Relaxed structures: Fm-3m KCl(100) on F-43m AlAs(110)

6 cells of KCl(100) on 5 of AlAs(110), with [01-3] along [1-11]; the film is strained by +1.5% and −4.3% in the plane and +0.6% along its normal. The learned potential PET-MAD placed the film on the substrate, for up to three pairs of terminations. DFT then relaxed up to 6 Å on each side of the interface, with the rest of the substrate held and the rest of the film rigid, and the same atoms of each slab alone.

The interface (45 Al, 45 As, 36 Cl and 36 K atoms), relaxed in r2SCAN+rVV10:
162
Lattice="-8.0146 5.6672 0 -4.0073 -11.3344 0 0 0 50.4" pbc="T T F"
As -6.015 -7.254 7.531
As -10.022 -1.587 7.531
As -6.015 -1.587 7.531
As -2.008 -1.587 7.531
As -6.015 4.08 7.531
Al -8.018 -6.096 8.21
Al -4.011 -6.096 8.21
Al -8.018 -0.429 8.21
Al -4.011 -0.429 8.21
Al -8.018 5.238 8.21
Al -6.01 -8.486 9.653
Al -10.018 -2.819 9.653
Al -6.01 -2.819 9.653
Al -2.003 -2.819 9.653
Al -6.01 2.849 9.653
As -4.008 -9.909 9.766
As -8.015 -4.242 9.766
As -4.008 -4.242 9.766
As -8.015 1.426 9.766
As -4.008 1.426 9.766
As -6.01 -7.112 11.73
As -10.017 -1.445 11.73
As -6.01 -1.445 11.73
As -2.003 -1.445 11.73
As -6.01 4.222 11.73
Al -8.013 -5.682 11.769
Al -4.006 -5.682 11.769
Al -8.013 -0.015 11.769
Al -4.006 -0.015 11.769
Al -8.013 5.652 11.769
As -4.007 -9.918 13.752
Al -6.011 -8.501 13.752
As -8.015 -4.25 13.752
As -4.007 -4.25 13.752
Al -10.018 -2.834 13.752
Al -6.011 -2.834 13.752
Al -2.004 -2.834 13.752
As -8.015 1.417 13.752
As -4.007 1.417 13.752
Al -6.011 2.834 13.752
As -6.011 -7.084 15.756
Al -8.015 -5.667 15.756
Al -4.007 -5.667 15.756
As -10.018 -1.417 15.756
As -6.011 -1.417 15.756
As -2.004 -1.417 15.756
Al -8.015 0 15.756
Al -4.007 0 15.756
Al 0 0 15.756
As -6.011 4.25 15.756
As -4.007 -9.918 17.759
Al -6.011 -8.501 17.759
As -8.015 -4.25 17.759
As -4.007 -4.25 17.759
Al -10.018 -2.834 17.759
Al -6.011 -2.834 17.759
Al -2.004 -2.834 17.759
As -8.015 1.417 17.759
As -4.007 1.417 17.759
Al -6.011 2.834 17.759
Al -8.006 -5.665 19.741
Al -4.02 -0.032 19.718
Al -0.01 -0.02 19.724
As -6.001 -7.079 19.758
Al -3.999 -5.644 19.804
As -6.014 -1.456 19.789
As -2.012 -1.456 19.796
As -10.02 -1.42 19.768
Al -8.011 -0.013 19.76
As -6.009 4.241 19.776
As -3.991 -9.859 21.687
As -7.991 -4.209 21.742
As -4.029 1.453 21.686
Al -6.024 -8.488 21.773
Al -2.009 -2.867 21.85
Al -9.989 -2.776 21.826
As -8.026 1.383 21.779
Al -6.065 2.831 21.808
As -4.01 -4.3 21.898
Al -5.962 -2.802 21.877
Al -8.03 -6.104 23.218
Al -4.008 -0.386 23.221
Al -8.012 5.288 23.189
Al -4.015 -5.983 23.743
Al -8.035 -0.138 23.706
As -6.076 -7.306 23.893
As -9.975 -1.613 23.931
As -1.989 -1.506 23.92
As -6.037 4.116 23.925
As -5.985 -1.508 23.971
Cl -8.134 1.224 25.548
Cl -4.23 -5.257 25.99
K -3.839 -2.393 26.627
K -7.69 -4.542 26.911
K -5.526 -8.377 27.007
K -5.372 1.023 26.971
K -7.531 4.678 26.996
K -9.577 -1.009 27.122
Cl -10.661 -3.802 27.323
Cl -2.444 0.128 27.318
Cl -8.49 -7.434 27.391
Cl -6.664 -1.751 27.521
Cl -3.49 -2.794 30.177
Cl -5.51 -8.389 30.304
Cl -7.515 -4.649 30.296
K -10.55 -3.766 30.319
Cl -9.63 -0.856 30.296
K -2.547 0.095 30.309
Cl -5.588 1.036 30.295
Cl -7.577 4.721 30.284
K -8.538 -7.479 30.354
K -4.574 -5.567 30.369
K -6.527 -1.818 30.418
K -8.553 1.926 30.4
K -5.548 -8.435 33.453
Cl -8.553 -7.491 33.453
Cl -4.546 -5.602 33.453
K -7.552 -4.657 33.453
Cl -10.557 -3.713 33.453
K -3.544 -2.768 33.453
Cl -6.55 -1.824 33.453
K -9.555 -0.879 33.453
Cl -2.542 0.065 33.453
K -5.548 1.01 33.453
Cl -8.553 1.954 33.453
K -7.552 4.788 33.453
Cl -5.548 -8.435 36.591
K -8.553 -7.491 36.591
K -4.546 -5.602 36.591
Cl -7.552 -4.657 36.591
K -10.557 -3.713 36.591
Cl -3.544 -2.768 36.591
K -6.55 -1.824 36.591
Cl -9.555 -0.879 36.591
K -2.542 0.065 36.591
Cl -5.548 1.01 36.591
K -8.553 1.954 36.591
Cl -7.552 4.788 36.591
K -5.536 -8.433 39.724
Cl -8.548 -7.486 39.725
Cl -4.541 -5.597 39.725
K -7.54 -4.655 39.724
Cl -10.552 -3.708 39.725
K -3.533 -2.766 39.724
Cl -6.544 -1.819 39.725
K -9.544 -0.877 39.724
Cl -2.537 0.07 39.725
K -5.536 1.012 39.724
Cl -8.548 1.959 39.725
K -7.54 4.79 39.724
K -8.549 -7.492 42.83
K -4.541 -5.603 42.83
K -10.552 -3.714 42.83
K -6.545 -1.825 42.83
K -2.537 0.064 42.83
K -8.549 1.953 42.83
Cl -5.545 -8.436 42.857
Cl -7.548 -4.658 42.857
Cl -3.541 -2.769 42.857
Cl -9.552 -0.88 42.857
Cl -5.545 1.009 42.857
Cl -7.548 4.787 42.857

The strained slab of Fm-3m KCl(100) alone (36 Cl and 36 K atoms), relaxed in r2SCAN+rVV10:
72
Lattice="-8.0146 5.6672 0 -4.0073 -11.3344 0 0 0 28.8" pbc="T T F"
K -5.535 -8.439 6.597
Cl -8.547 -7.496 6.575
Cl -4.535 -5.611 6.574
K -7.539 -4.664 6.599
Cl -10.547 -3.721 6.573
K -3.533 -2.774 6.593
Cl -6.536 -1.836 6.563
K -9.546 -0.889 6.601
Cl -2.534 0.062 6.573
K -5.539 1.005 6.598
Cl -8.548 1.945 6.577
K -7.542 4.781 6.602
Cl -5.538 -8.441 9.703
K -8.542 -7.499 9.704
K -4.534 -5.607 9.7
Cl -7.543 -4.665 9.704
K -10.544 -3.721 9.701
Cl -3.543 -2.771 9.703
K -6.529 -1.835 9.692
Cl -9.545 -0.888 9.704
K -2.532 0.06 9.701
Cl -5.542 1.003 9.704
K -8.544 1.945 9.702
Cl -7.545 4.781 9.706
K -5.547 -8.438 12.834
Cl -8.552 -7.494 12.834
Cl -4.545 -5.604 12.834
K -7.55 -4.66 12.834
Cl -10.556 -3.715 12.834
K -3.543 -2.771 12.834
Cl -6.548 -1.826 12.834
K -9.554 -0.882 12.834
Cl -2.541 0.063 12.834
K -5.547 1.007 12.834
Cl -8.552 1.952 12.834
K -7.55 4.785 12.834
Cl -5.547 -8.438 15.972
K -8.552 -7.494 15.972
K -4.545 -5.604 15.972
Cl -7.55 -4.66 15.972
K -10.556 -3.715 15.972
Cl -3.543 -2.771 15.972
K -6.548 -1.826 15.972
Cl -9.554 -0.882 15.972
K -2.541 0.063 15.972
Cl -5.547 1.007 15.972
K -8.552 1.952 15.972
Cl -7.55 4.785 15.972
K -5.535 -8.436 19.105
Cl -8.547 -7.489 19.106
Cl -4.54 -5.6 19.106
K -7.539 -4.658 19.105
Cl -10.55 -3.711 19.106
K -3.531 -2.769 19.105
Cl -6.543 -1.822 19.106
K -9.542 -0.88 19.105
Cl -2.536 0.067 19.106
K -5.535 1.01 19.105
Cl -8.547 1.956 19.106
K -7.539 4.788 19.105
Cl -5.543 -8.439 22.237
K -8.547 -7.495 22.211
K -4.54 -5.606 22.211
Cl -7.547 -4.661 22.237
K -10.551 -3.717 22.211
Cl -3.54 -2.772 22.237
K -6.543 -1.828 22.211
Cl -9.551 -0.882 22.237
K -2.536 0.061 22.211
Cl -5.543 1.007 22.237
K -8.547 1.95 22.211
Cl -7.547 4.785 22.237
